Relaxed crystal structures

MnBO3 (C2/c), relaxed in r2SCAN:
{"group": "C2/c", "cell": {"a": 8.232, "b": 4.522, "c": 5.815, "beta": 123.17}, "sites": [["Mn", "4c", 0.25, 0.25, 0], ["B", "4e", 0, 0.2345, 0.25], ["O", "4e", 0, 0.5415, 0.25], ["O", "8f", 0.1512, 0.0856, 0.2669]]}

GdInO3 (P63cm), relaxed in r2SCAN:
{"group": "P6_3cm", "cell": {"a": 6.358, "c": 12.344}, "sites": [["Gd", "2a", 0, 0, 0], ["Gd", "4b", "1/3", "2/3", 0.0363], ["In", "6c", 0.3335, 0, 0.2708], ["O", "2a", 0, 0, 0.3], ["O", "4b", "1/3", "2/3", 0.2452], ["O", "6c", 0.3065, 0, 0.101], ["O", "6c", 0.3611, 0, 0.4392]]}
